Relaxed point defects in CdCa3O4 (Pm-3m)

Each is one defect in a periodic cell, named by the atoms that it adds and removes. Nearby atoms may have rearranged, and its site needn't be the most stable one. Unless it was free, the lattice is the bulk crystal's, which may come from another functional.

O in place of one Ca atom (Ca23Cd8O33, charge +2), loosely relaxed in r2SCAN:
64
Lattice="9.5374 0 0 0 9.5374 0 0 0 9.5374" pbc="T T T"
O 2.35 0.015 0.019
O 7.183 0.014 0.018
Ca 2.335 2.387 0.021
Ca 7.201 2.387 0.02
Ca 2.376 7.158 0.008
Ca 7.164 7.157 0.003
O 0.002 7.334 0.032
Cd 0.001 4.643 0.119
Ca 4.768 2.422 2.34
O 4.775 4.8 2.331
O 4.768 9.532 2.35
Ca 2.435 0.06 2.394
Ca 7.102 0.054 2.395
O 2.558 2.403 2.363
O 6.979 2.399 2.359
Ca 2.338 4.742 2.376
Ca 7.203 4.74 2.373
O 0.004 4.953 2.439
Ca 4.767 7.146 2.371
Ca -0.001 7.183 2.382
O 2.362 7.211 2.384
O 7.174 7.208 2.38
O 0 0.424 2.693
O 9.526 1.862 2.94
O 0.005 2.109 4.373
Ca 2.443 2.368 4.708
Ca 7.104 2.37 4.705
O 7.171 4.747 4.748
Cd 0.003 4.848 4.692
Cd 4.772 4.768 4.743
O 4.774 2.418 4.771
O 2.374 4.746 4.75
Ca 2.406 7.148 4.759
O 4.771 7.109 4.769
Ca 7.137 7.149 4.756
O 0.003 7.167 4.757
O 2.433 9.532 4.769
Cd 4.77 9.523 4.775
O 7.108 9.533 4.769
Cd 0.002 9.357 4.941
O 0.001 4.729 6.959
O 0.002 0.005 7.13
Ca -0.001 2.381 7.107
O 2.364 2.381 7.091
O 7.173 2.378 7.092
Ca 2.377 4.758 7.146
Ca 7.162 4.756 7.144
O 7.164 7.15 7.148
Ca 2.407 0.006 7.151
Ca 7.134 0.002 7.152
Ca 4.768 2.393 7.158
O 4.769 4.767 7.186
Ca 4.768 7.138 7.166
Ca 9.536 7.112 7.185
O 2.372 7.152 7.151
O 4.77 9.533 7.19
O 9.534 2.326 9.342
Cd -0.001 0.069 9.447
Cd 4.768 0.019 9.533
O 4.765 2.412 9.503
O 2.263 4.77 9.533
Cd 4.768 4.766 9.533
O 7.278 4.769 9.53
O 4.769 7.137 9.536

O in place of one Ca atom (Ca23Cd8O33, charge +1, atomic moments summing to 0.9 μB), loosely relaxed in r2SCAN:
64
Lattice="9.5374 0 0 0 9.5374 0 0 0 9.5374" pbc="T T T"
O 2.352 0.015 0.024
O 7.187 0.015 0.025
Ca 2.326 2.388 0.013
Ca 7.212 2.388 0.011
Ca 2.378 7.157 0.005
Ca 7.161 7.158 0.005
O 0.001 7.276 0.023
Cd 0 4.673 0.09
Ca 4.768 2.42 2.345
Ca 2.445 0.038 2.386
O 4.769 -0.001 2.376
Ca 7.092 0.033 2.388
O 2.548 2.393 2.374
O 6.991 2.391 2.372
Ca 2.327 4.752 2.378
O 4.771 4.786 2.36
Ca 7.213 4.752 2.375
O 0.001 4.944 2.408
Ca 4.769 7.137 2.371
Ca 0.002 7.156 2.366
O 2.364 7.207 2.388
O 7.175 7.205 2.388
O 9.533 0.443 2.646
O 9.53 1.877 2.895
O 0.005 2.12 4.329
Ca 2.449 2.378 4.729
Ca 7.094 2.379 4.729
O 2.355 4.74 4.75
O 7.185 4.741 4.749
Cd 4.77 4.771 4.745
Cd 0.002 4.856 4.701
O 2.391 0 4.764
O 7.15 0.002 4.765
O 4.771 2.388 4.767
Ca 2.407 7.143 4.763
O 4.77 7.133 4.766
Ca 7.134 7.144 4.765
O 0.002 7.173 4.75
Cd 4.77 9.518 4.782
Cd 0.002 9.366 4.935
O 0.001 4.74 7.018
O 0 0.013 7.128
Ca 0.001 2.399 7.142
O 2.364 2.376 7.095
O 7.175 2.376 7.095
Ca 2.378 4.759 7.146
Ca 7.16 4.76 7.144
O 2.374 7.154 7.148
O 7.165 7.154 7.149
Ca 2.405 0.001 7.158
Ca 7.133 0 7.159
Ca 4.77 2.394 7.167
O 4.769 4.767 7.153
Ca 0.001 7.111 7.191
Ca 4.77 7.14 7.162
O 4.769 9.536 7.167
Cd 0.001 0.061 9.446
O 0 2.356 9.354
Cd 4.769 0.017 9.53
O 4.769 2.399 9.517
O 2.313 4.769 9.533
Cd 4.769 4.767 9.532
O 7.225 4.77 9.532
O 4.769 7.152 9.535
